Relaxed point defects in CaSi2 (R-3m)

Each is one defect in a periodic cell, named by the atoms that it adds and removes. Nearby atoms may have rearranged, and its site needn't be the most stable one. Unless it was free, the lattice is the bulk crystal's, which may come from another functional.

One Ca vacancy (Ca15Si32), relaxed in r2SCAN:
47
Lattice="7.6736 -4.4304 -5.2744 0 8.8607 -5.2744 7.6736 4.4304 5.2744" pbc="T T T"
Si 7.674 2.207 -8.374
Si 5.748 5.542 -8.374
Si 9.599 5.542 -8.374
Si 7.674 4.43 -7.488
Ca 5.804 -1.193 -5.274
Ca 3.837 2.215 -5.274
Ca 7.674 2.211 -5.283
Ca 5.752 5.54 -5.283
Ca 9.595 5.54 -5.283
Ca 1.869 5.623 -5.274
Si 3.848 -0.007 -3.129
Si 7.674 -0.01 -3.095
Si 11.499 -0.007 -3.129
Si 1.918 3.336 -3.129
Si 5.754 3.322 -3.107
Si 9.593 3.322 -3.107
Si 13.429 3.336 -3.129
Si 7.674 6.647 -3.107
Si 3.828 6.651 -3.095
Si 11.519 6.651 -3.095
Si 5.744 9.962 -3.129
Si 9.604 9.962 -3.129
Si 3.828 2.21 -2.18
Si 7.674 2.214 -2.167
Si 11.519 2.21 -2.18
Si 5.754 5.539 -2.167
Si 9.593 5.539 -2.167
Si 7.674 8.871 -2.18
Si 5.744 -1.102 -2.146
Si 9.604 -1.102 -2.146
Si 1.918 5.525 -2.146
Si 13.429 5.525 -2.146
Si 3.848 8.868 -2.146
Si 11.499 8.868 -2.146
Ca 3.739 0 0
Ca 7.674 0 0
Ca 11.608 0 0
Ca 1.869 3.238 0
Ca 5.752 3.321 0.009
Ca 9.595 3.321 0.009
Ca 3.837 6.646 0
Ca 7.674 6.649 0.009
Ca 5.804 10.053 0
Si 7.674 4.43 2.214
Si 5.748 3.319 3.1
Si 9.599 3.319 3.1
Si 7.674 6.654 3.1

One Si vacancy (Ca16Si31), relaxed in r2SCAN:
47
Lattice="7.6736 -4.4304 -5.2744 0 8.8607 -5.2744 7.6736 4.4304 5.2744" pbc="T T T"
Ca 7.674 4.43 -10.401
Si 7.674 2.204 -8.366
Si 5.745 5.544 -8.366
Si 9.602 5.544 -8.366
Ca 7.674 2.146 -5.29
Ca 3.837 2.216 -5.274
Ca 5.695 5.573 -5.29
Ca 9.652 5.573 -5.29
Si 3.834 0.012 -3.096
Si 7.674 -0.016 -3.096
Si 11.513 0.012 -3.096
Si 1.927 3.315 -3.096
Si 5.768 3.33 -3.132
Si 9.579 3.33 -3.132
Si 13.42 3.315 -3.096
Si 7.674 6.631 -3.132
Si 3.823 6.654 -3.096
Si 11.524 6.654 -3.096
Si 5.766 9.965 -3.096
Si 9.581 9.965 -3.096
Si 5.738 -1.122 -2.16
Si 9.609 -1.122 -2.16
Si 3.847 2.221 -2.162
Si 7.674 2.213 -2.168
Si 11.5 2.221 -2.162
Si 1.897 5.53 -2.16
Si 5.753 5.539 -2.168
Si 9.594 5.539 -2.168
Si 13.45 5.53 -2.16
Si 7.674 8.849 -2.162
Si 3.833 8.883 -2.16
Si 11.515 8.883 -2.16
Ca 3.832 0.022 0.021
Ca 7.674 -0.001 0.001
Ca 11.515 0.022 0.021
Ca 1.935 3.308 0.021
Ca 5.756 3.323 0.015
Ca 9.591 3.323 0.015
Ca 13.412 3.308 0.021
Ca 3.836 6.646 0.001
Ca 7.674 6.644 0.015
Ca 5.777 9.961 0.021
Ca 9.571 9.961 0.021
Si 7.674 4.43 2.193
Si 5.757 3.324 3.142
Si 9.59 3.324 3.142
Si 7.674 6.644 3.142
